Relaxed structures from a DFT study of AlH(N(CH3)3) adsorbed on Al-terminated Al3Ti(110)

They can include metastable forms and reference structures, such as a clean host or a free molecule. Learned potentials proposed many of the starting structures, and made any amorphous part.

A slab (Al67C3H10NTi18), relaxed in rev-vdW-DF2 with the first 48 atoms held:
99
Lattice="10.842 0 0 -2.7105 12.9145 0 0 0 27.5" pbc="T T F"
Al 1.355 2.152 6
Al 4.066 2.152 6
Al 6.776 2.152 6
Al 9.487 2.152 6
Al -1.355 6.457 6
Al 1.355 6.457 6
Al 4.066 6.457 6
Al 6.776 6.457 6
Al -1.355 10.762 6
Al 1.355 10.762 6
Al 4.066 10.762 6
Al 6.776 10.762 6
Al 0 0 7.355
Ti 2.711 0 7.355
Al 5.421 0 7.355
Ti 8.132 0 7.355
Ti 0 4.305 7.355
Al 2.71 4.305 7.355
Ti 5.421 4.305 7.355
Al 8.132 4.305 7.355
Al 0 8.61 7.355
Ti 2.711 8.61 7.355
Al 5.421 8.61 7.355
Ti 8.131 8.61 7.355
Al 1.355 2.152 8.71
Al 4.066 2.152 8.71
Al 6.776 2.152 8.71
Al 9.487 2.152 8.71
Al -1.355 6.457 8.71
Al 1.355 6.457 8.71
Al 4.066 6.457 8.71
Al 6.776 6.457 8.71
Al -1.355 10.762 8.71
Al 1.355 10.762 8.71
Al 4.066 10.762 8.71
Al 6.776 10.762 8.71
Ti 0 0 10.066
Al 2.711 0 10.066
Ti 5.421 0 10.066
Al 8.132 0 10.066
Al 0 4.305 10.066
Ti 2.71 4.305 10.066
Al 5.421 4.305 10.066
Ti 8.132 4.305 10.066
Ti 0 8.61 10.066
Al 2.711 8.61 10.066
Ti 5.421 8.61 10.066
Al 8.131 8.61 10.066
Al 1.359 2.152 11.407
Al 4.069 2.152 11.411
Al 6.779 2.154 11.41
Al 9.488 2.153 11.41
Al 1.35 6.444 11.376
Al 4.06 6.463 11.439
Al 6.771 6.459 11.406
Al 9.482 6.454 11.408
Al -1.359 10.767 11.408
Al 1.351 10.756 11.402
Al 4.061 10.766 11.412
Al 6.774 10.763 11.389
Ti 2.679 8.607 12.735
Ti 2.721 -0.001 12.788
Ti 8.147 -0.001 12.784
Ti -0.007 4.294 12.784
Ti 5.417 4.307 12.794
Ti 8.122 8.611 12.79
Al -0.029 8.6 12.903
Al 5.411 8.644 12.91
Al 0.017 0.015 12.953
Al 2.708 4.304 12.972
Al 8.123 4.299 12.969
Al 2.72 12.911 12.991
Al 1.311 6.421 13.987
Al 1.355 10.753 14.025
Al 6.832 10.773 14.027
Al 6.778 2.147 14.065
Al 9.487 2.146 14.063
Al 1.363 2.151 14.062
Al 4.07 2.155 14.063
Al 4.082 6.434 14.116
Al 6.771 6.474 14.063
Al 9.469 6.456 14.057
Al -1.334 10.754 14.06
Al 4.163 10.843 14.147
Al 3.05 8.76 15.295
H 4.213 9.94 15.82
H 0.201 8.731 16.498
H 0.87 7.099 16.787
H 1.491 10.695 17.141
C 0.832 8.129 17.168
N 2.204 8.698 17.202
H 3.123 6.836 17.632
C 2.142 10.071 17.77
H 3.148 10.507 17.786
C 3.075 7.848 18.055
H 4.087 8.274 18.079
H 0.403 8.125 18.184
H 1.733 10.03 18.794
H 2.669 7.802 19.08

A slab (Al67C3H10NTi18), relaxed in rev-vdW-DF2 with the first 48 atoms held:
99
Lattice="10.842 0 0 -2.7105 12.9145 0 0 0 27.5" pbc="T T F"
Al 1.355 2.152 6
Al 4.066 2.152 6
Al 6.776 2.152 6
Al 9.487 2.152 6
Al -1.355 6.457 6
Al 1.355 6.457 6
Al 4.066 6.457 6
Al 6.776 6.457 6
Al -1.355 10.762 6
Al 1.355 10.762 6
Al 4.066 10.762 6
Al 6.776 10.762 6
Al 0 0 7.355
Ti 2.711 0 7.355
Al 5.421 0 7.355
Ti 8.132 0 7.355
Ti 0 4.305 7.355
Al 2.71 4.305 7.355
Ti 5.421 4.305 7.355
Al 8.132 4.305 7.355
Al 0 8.61 7.355
Ti 2.711 8.61 7.355
Al 5.421 8.61 7.355
Ti 8.131 8.61 7.355
Al 1.355 2.152 8.71
Al 4.066 2.152 8.71
Al 6.776 2.152 8.71
Al 9.487 2.152 8.71
Al -1.355 6.457 8.71
Al 1.355 6.457 8.71
Al 4.066 6.457 8.71
Al 6.776 6.457 8.71
Al -1.355 10.762 8.71
Al 1.355 10.762 8.71
Al 4.066 10.762 8.71
Al 6.776 10.762 8.71
Ti 0 0 10.066
Al 2.711 0 10.066
Ti 5.421 0 10.066
Al 8.132 0 10.066
Al 0 4.305 10.066
Ti 2.71 4.305 10.066
Al 5.421 4.305 10.066
Ti 8.132 4.305 10.066
Ti 0 8.61 10.066
Al 2.711 8.61 10.066
Ti 5.421 8.61 10.066
Al 8.131 8.61 10.066
Al 4.07 2.147 11.405
Al 1.36 2.156 11.41
Al 6.779 2.158 11.409
Al 9.487 2.153 11.388
Al 1.352 6.456 11.411
Al 4.065 6.457 11.41
Al 6.773 6.459 11.41
Al 9.482 6.457 11.407
Al -1.35 10.767 11.441
Al 1.36 10.75 11.372
Al 4.071 10.759 11.408
Al 6.781 10.764 11.407
Ti 0.031 12.913 12.735
Ti 8.14 0.002 12.79
Ti -0.016 4.302 12.785
Ti 5.412 4.306 12.788
Ti 2.717 8.6 12.784
Ti 8.133 8.61 12.795
Al 0.008 0.033 12.911
Al 2.739 12.908 12.902
Al 2.7 4.302 12.991
Al 8.115 4.318 12.955
Al 0.002 8.607 12.974
Al 5.427 8.605 12.967
Al 4.067 2.145 14.028
Al 9.429 2.161 14.025
Al 1.396 10.73 13.983
Al 6.754 2.146 14.063
Al 1.259 2.233 14.146
Al -1.354 6.454 14.06
Al 1.349 6.452 14.064
Al 4.058 6.457 14.063
Al 6.771 6.455 14.066
Al -1.376 10.736 14.117
Al 4.083 10.763 14.054
Al 6.78 10.778 14.064
Al 2.365 0.15 15.291
H 1.207 1.341 15.814
H 5.202 0.1 16.519
H 1.808 11.385 16.792
N 3.192 0.079 17.204
H 3.923 2.069 17.153
C 1.85 12.413 17.179
H -0.455 11.137 17.621
C 3.262 1.45 17.776
H 2.259 1.895 17.784
C -0.403 12.148 18.047
H -1.412 12.581 18.063
H 2.27 12.401 18.2
H 3.661 1.403 18.803
H -0.006 12.096 19.075

A slab (Al67C3H10NTi18), relaxed in rev-vdW-DF2 with the first 48 atoms held:
99
Lattice="10.842 0 0 -2.7105 12.9145 0 0 0 27.5" pbc="T T F"
Al 1.355 2.152 6
Al 4.066 2.152 6
Al 6.776 2.152 6
Al 9.487 2.152 6
Al -1.355 6.457 6
Al 1.355 6.457 6
Al 4.066 6.457 6
Al 6.776 6.457 6
Al -1.355 10.762 6
Al 1.355 10.762 6
Al 4.066 10.762 6
Al 6.776 10.762 6
Al 0 0 7.355
Ti 2.711 0 7.355
Al 5.421 0 7.355
Ti 8.132 0 7.355
Ti 0 4.305 7.355
Al 2.71 4.305 7.355
Ti 5.421 4.305 7.355
Al 8.132 4.305 7.355
Al 0 8.61 7.355
Ti 2.711 8.61 7.355
Al 5.421 8.61 7.355
Ti 8.131 8.61 7.355
Al 1.355 2.152 8.71
Al 4.066 2.152 8.71
Al 6.776 2.152 8.71
Al 9.487 2.152 8.71
Al -1.355 6.457 8.71
Al 1.355 6.457 8.71
Al 4.066 6.457 8.71
Al 6.776 6.457 8.71
Al -1.355 10.762 8.71
Al 1.355 10.762 8.71
Al 4.066 10.762 8.71
Al 6.776 10.762 8.71
Ti 0 0 10.066
Al 2.711 0 10.066
Ti 5.421 0 10.066
Al 8.132 0 10.066
Al 0 4.305 10.066
Ti 2.71 4.305 10.066
Al 5.421 4.305 10.066
Ti 8.132 4.305 10.066
Ti 0 8.61 10.066
Al 2.711 8.61 10.066
Ti 5.421 8.61 10.066
Al 8.131 8.61 10.066
Al 1.359 2.152 11.407
Al 4.069 2.152 11.411
Al 6.779 2.154 11.41
Al 9.489 2.153 11.41
Al 1.35 6.444 11.375
Al 4.06 6.463 11.44
Al 6.771 6.459 11.406
Al 9.483 6.453 11.408
Al -1.359 10.767 11.409
Al 1.351 10.756 11.402
Al 4.061 10.766 11.412
Al 6.774 10.763 11.389
Ti 2.679 8.607 12.735
Ti 8.147 -0.001 12.784
Ti -0.007 4.294 12.784
Ti 5.418 4.307 12.794
Ti 8.122 8.611 12.79
Ti 0.01 12.913 12.788
Al -0.029 8.599 12.903
Al 5.411 8.644 12.91
Al 0.017 0.015 12.953
Al 2.708 4.304 12.972
Al 8.123 4.299 12.969
Al 2.72 12.911 12.992
Al 1.311 6.421 13.985
Al 1.356 10.751 14.025
Al 6.833 10.773 14.026
Al 6.778 2.147 14.065
Al 9.487 2.146 14.063
Al 1.364 2.15 14.062
Al 4.07 2.155 14.063
Al 4.083 6.433 14.117
Al 6.772 6.474 14.063
Al 9.469 6.456 14.057
Al -1.334 10.754 14.061
Al 4.163 10.845 14.147
Al 3.057 8.759 15.293
H 4.213 9.948 15.819
H 0.219 8.627 16.515
H 0.958 7.028 16.819
H 1.422 10.65 17.126
C 0.879 8.061 17.187
N 2.226 8.689 17.205
H 3.227 6.873 17.653
C 2.108 10.065 17.755
H 3.094 10.546 17.752
C 3.138 7.888 18.064
H 4.13 8.358 18.074
H 0.456 8.052 18.206
H 1.715 10.021 18.785
H 2.741 7.838 19.091

A slab (Al67C3H10NTi18), relaxed in rev-vdW-DF2 with the first 48 atoms held:
99
Lattice="10.842 0 0 -2.7105 12.9145 0 0 0 27.5" pbc="T T F"
Al 1.355 2.152 6
Al 4.066 2.152 6
Al 6.776 2.152 6
Al 9.487 2.152 6
Al -1.355 6.457 6
Al 1.355 6.457 6
Al 4.066 6.457 6
Al 6.776 6.457 6
Al -1.355 10.762 6
Al 1.355 10.762 6
Al 4.066 10.762 6
Al 6.776 10.762 6
Al 0 0 7.355
Ti 2.711 0 7.355
Al 5.421 0 7.355
Ti 8.132 0 7.355
Ti 0 4.305 7.355
Al 2.71 4.305 7.355
Ti 5.421 4.305 7.355
Al 8.132 4.305 7.355
Al 0 8.61 7.355
Ti 2.711 8.61 7.355
Al 5.421 8.61 7.355
Ti 8.131 8.61 7.355
Al 1.355 2.152 8.71
Al 4.066 2.152 8.71
Al 6.776 2.152 8.71
Al 9.487 2.152 8.71
Al -1.355 6.457 8.71
Al 1.355 6.457 8.71
Al 4.066 6.457 8.71
Al 6.776 6.457 8.71
Al -1.355 10.762 8.71
Al 1.355 10.762 8.71
Al 4.066 10.762 8.71
Al 6.776 10.762 8.71
Ti 0 0 10.066
Al 2.711 0 10.066
Ti 5.421 0 10.066
Al 8.132 0 10.066
Al 0 4.305 10.066
Ti 2.71 4.305 10.066
Al 5.421 4.305 10.066
Ti 8.132 4.305 10.066
Ti 0 8.61 10.066
Al 2.711 8.61 10.066
Ti 5.421 8.61 10.066
Al 8.131 8.61 10.066
Al 1.36 2.152 11.407
Al 4.069 2.151 11.41
Al 6.777 2.152 11.41
Al 9.49 2.154 11.411
Al 1.355 6.457 11.388
Al 4.063 6.452 11.41
Al 6.772 6.463 11.405
Al 9.483 6.454 11.41
Al -1.361 10.758 11.443
Al 1.35 10.761 11.407
Al 4.061 10.766 11.408
Al 6.771 10.774 11.371
Ti 8.101 8.611 12.735
Ti 2.71 -0.001 12.795
Ti 8.126 0.01 12.783
Ti 0.017 4.307 12.785
Ti 5.431 4.304 12.788
Ti 2.702 8.608 12.79
Al -0.008 8.578 12.911
Al 5.393 8.617 12.902
Al -0.001 0.003 12.975
Al 5.416 0.005 12.968
Al 2.728 4.291 12.955
Al 8.143 4.309 12.991
Al 1.415 6.448 14.025
Al 6.777 6.467 14.027
Al 6.736 10.795 13.98
Al 1.355 2.156 14.06
Al 4.072 2.155 14.066
Al 6.785 2.153 14.064
Al 9.494 2.158 14.064
Al -1.257 6.375 14.147
Al 4.09 6.463 14.064
Al 1.353 10.746 14.064
Al -1.333 10.79 14.12
Al 4.05 10.762 14.055
Al 8.486 8.461 15.291
H -1.204 7.263 15.813
H 5.669 8.677 16.527
H 6.464 10.246 16.843
H 6.8 6.609 17.114
N 7.674 8.539 17.21
C 6.351 9.214 17.203
H 8.48 6.645 17.726
C 7.512 7.161 17.745
H -2.102 10.313 17.673
H -1.249 8.792 18.073
C 8.618 9.297 18.073
H 5.931 9.228 18.223
H 7.129 7.207 18.778
H 8.227 9.349 19.103

A slab (Al67C3H10NTi18), relaxed in rev-vdW-DF2 with the first 48 atoms held:
99
Lattice="10.842 0 0 -2.7105 12.9145 0 0 0 27.5" pbc="T T F"
Al 1.355 2.152 6
Al 4.066 2.152 6
Al 6.776 2.152 6
Al 9.487 2.152 6
Al -1.355 6.457 6
Al 1.355 6.457 6
Al 4.066 6.457 6
Al 6.776 6.457 6
Al -1.355 10.762 6
Al 1.355 10.762 6
Al 4.066 10.762 6
Al 6.776 10.762 6
Al 0 0 7.355
Ti 2.711 0 7.355
Al 5.421 0 7.355
Ti 8.132 0 7.355
Ti 0 4.305 7.355
Al 2.71 4.305 7.355
Ti 5.421 4.305 7.355
Al 8.132 4.305 7.355
Al 0 8.61 7.355
Ti 2.711 8.61 7.355
Al 5.421 8.61 7.355
Ti 8.131 8.61 7.355
Al 1.355 2.152 8.71
Al 4.066 2.152 8.71
Al 6.776 2.152 8.71
Al 9.487 2.152 8.71
Al -1.355 6.457 8.71
Al 1.355 6.457 8.71
Al 4.066 6.457 8.71
Al 6.776 6.457 8.71
Al -1.355 10.762 8.71
Al 1.355 10.762 8.71
Al 4.066 10.762 8.71
Al 6.776 10.762 8.71
Ti 0 0 10.066
Al 2.711 0 10.066
Ti 5.421 0 10.066
Al 8.132 0 10.066
Al 0 4.305 10.066
Ti 2.71 4.305 10.066
Al 5.421 4.305 10.066
Ti 8.132 4.305 10.066
Ti 0 8.61 10.066
Al 2.711 8.61 10.066
Ti 5.421 8.61 10.066
Al 8.131 8.61 10.066
Al 6.782 2.147 11.439
Al 1.359 2.156 11.408
Al 4.07 2.151 11.406
Al 9.492 2.166 11.375
Al 1.353 6.457 11.41
Al 4.063 6.456 11.41
Al 6.773 6.458 11.411
Al 9.483 6.458 11.407
Al -1.352 10.758 11.409
Al 1.357 10.761 11.388
Al 4.07 10.758 11.412
Al 6.78 10.768 11.403
Ti 8.162 0.003 12.736
Ti 0.006 4.316 12.784
Ti 5.424 4.303 12.793
Ti 2.694 8.611 12.784
Ti 8.12 8.611 12.788
Ti 0.009 12.913 12.79
Al 0.028 0.01 12.903
Al 2.72 12.88 12.91
Al 2.718 4.311 12.969
Al 8.133 4.306 12.972
Al -0.018 8.595 12.953
Al 5.411 8.614 12.991
Al 9.53 2.189 13.985
Al 1.297 10.751 14.026
Al 6.775 10.774 14.026
Al 4.069 2.136 14.063
Al 1.372 2.154 14.057
Al 6.759 2.178 14.116
Al 1.354 6.463 14.063
Al 4.063 6.463 14.065
Al 6.771 6.455 14.063
Al 9.478 6.46 14.062
Al 3.967 10.679 14.146
Al -1.378 10.771 14.061
Al 5.069 12.766 15.293
H 3.914 11.577 15.818
H 7.904 12.896 16.522
H 9.878 1.582 16.82
H 6.692 10.877 17.134
C 9.953 0.551 17.191
N 5.895 12.84 17.207
H 7.607 1.745 17.647
H 5.02 10.987 17.757
C 6.007 11.465 17.761
H 6.698 0.263 18.069
C 7.692 0.73 18.06
H 10.374 0.561 18.211
H 6.399 11.511 18.791
H 8.086 0.782 19.09
